Relaxed structures from a DFT study of the aqueous cleavage of the Sn-O bond of Sn(OH)3-OIn(OH)2(H2O) (a cluster model of an oxide of In, Ga, Zn or Sn, such as IGZO or ITO) by H2O2 (keeping its O-O bond); 3 further explicit waters

They can include metastable forms and fragments. Learned potentials proposed many of the starting structures.

The reactants' complex (15 H, 1 In, 12 O and 1 Sn atoms, singlet), relaxed in B3LYP-D4 in a continuum of water:
29
pbc="F F F"
O -2.642 -1.513 -0.285
In -1.224 -0.711 1.291
O -2.78 -0.111 2.479
O 0.428 0.123 2.616
O -0.608 0.74 -0.169
Sn 0.275 0.476 -2.058
O -0.213 2.357 -2.562
O 2.02 0.138 -1.097
O 1.201 0.112 -3.835
O 2.384 -2.26 1.08
O 2.548 -0.839 1.27
O -1.113 -0.975 -2.297
O -0.195 -2.504 1.291
O 0.451 2.666 1.523
H -2.146 -1.367 -1.153
H -2.428 0.273 3.297
H 0.475 1.092 2.442
H 1.271 -0.237 2.223
H -0.757 2.769 -1.872
H 2.736 -0.043 -1.728
H 0.602 0.274 -4.581
H -0.227 1.514 0.307
H 2.355 -0.46 0.355
H -3.46 -0.994 -0.35
H -0.968 -1.502 -3.098
H 1.378 -2.381 1.151
H -0.564 -3.103 0.625
H -0.108 3.401 1.821
H 1.31 3.065 1.312

The products' complex (15 H, 1 In, 12 O and 1 Sn atoms, singlet), relaxed in B3LYP-D4 in a continuum of water:
29
pbc="F F F"
O -0.631 0.743 1.844
In 1.254 -0.353 1.669
O 0.067 -2.15 2.403
O 2.302 -0.318 3.427
O 1.666 -1.403 -0.063
Sn -0.597 0.988 -2.01
O 1.199 1.846 -1.592
O -1.864 2.067 -3.137
O 0.154 -0.085 -3.573
O -0.455 -1.92 -1.482
O -1.222 -0.764 -1.073
O -2.229 -1.453 1.29
O 2.102 1.541 0.814
O -1.26 1.971 -0.319
H -1.384 0.118 1.932
H 0.45 -2.993 2.11
H 1.751 1.702 -0.127
H 2.975 0.378 3.384
H 1.876 1.53 -2.212
H -1.843 1.755 -4.056
H 0.173 -1.014 -3.283
H 0.387 -1.802 -0.93
H 1.883 2.333 1.331
H -3.101 -1.872 1.252
H -0.848 -2.101 2.009
H -2.223 2.086 -0.319
H 2.243 -0.878 -0.639
H -1.968 -1.222 0.357
H -0.857 1.271 0.992

An intermediate (15 H, 1 In, 12 O and 1 Sn atoms, singlet), relaxed in B3LYP-D4 in a continuum of water:
29
pbc="F F F"
O -0.764 0.68 2.324
In 1.199 -0.042 1.751
O 0.422 -2.085 2.272
O 2.859 -0.103 2.925
O 0.87 -0.47 -0.293
Sn -0.602 0.445 -1.592
O -1.307 -1.487 -1.678
O -1.785 0.916 0.053
O 0.764 0.306 -3.143
O 1.477 2.599 -2.051
O 0.39 2.299 -1.126
O -1.598 -2.646 0.706
O 1.558 2.064 1.137
O -2.003 1.288 -2.819
H -1.269 0.036 2.848
H 1.084 -2.789 2.18
H 2.5 2.27 1.027
H 2.92 -0.969 3.357
H -2.097 -1.541 -2.238
H -2.214 1.778 -0.064
H 1.397 -0.411 -2.982
H 1.462 1.791 -2.637
H 1.111 2.215 0.221
H -0.351 -2.332 1.663
H -1.525 -2.199 -0.188
H -1.679 1.314 -3.732
H 0.862 -1.431 -0.43
H -2.411 -2.296 1.101
H -1.269 0.798 1.41

An intermediate (15 H, 1 In, 12 O and 1 Sn atoms, singlet), relaxed in B3LYP-D4 in a continuum of water:
29
pbc="F F F"
O -2.867 -1.005 0.19
In -1.316 -0.244 1.653
O -2.688 0.232 3.088
O 0.26 0.802 2.874
O -0.674 0.96 0.004
Sn 0.175 0.305 -1.842
O -0.369 2.008 -2.791
O 1.98 0.947 -1.031
O 1.008 -0.418 -3.55
O 0.91 -1.624 -0.783
O 2.324 -1.589 -0.489
O -1.568 -0.765 -2.009
O -0.123 -1.95 1.439
O 2.213 1.842 1.467
H -3.136 -1.921 0.368
H -3.562 -0.073 2.801
H 1.024 1.187 2.337
H 0.658 0.237 3.556
H -0.888 2.581 -2.204
H 2.571 1.304 -1.713
H 1.532 -1.213 -3.367
H -0.18 1.732 0.326
H 2.496 -0.609 -0.592
H -2.412 -1.004 -0.723
H -1.457 -1.536 -2.587
H 0.458 -1.799 0.18
H -0.661 -2.757 1.43
H 2.141 1.562 0.512
H 2.15 2.809 1.459
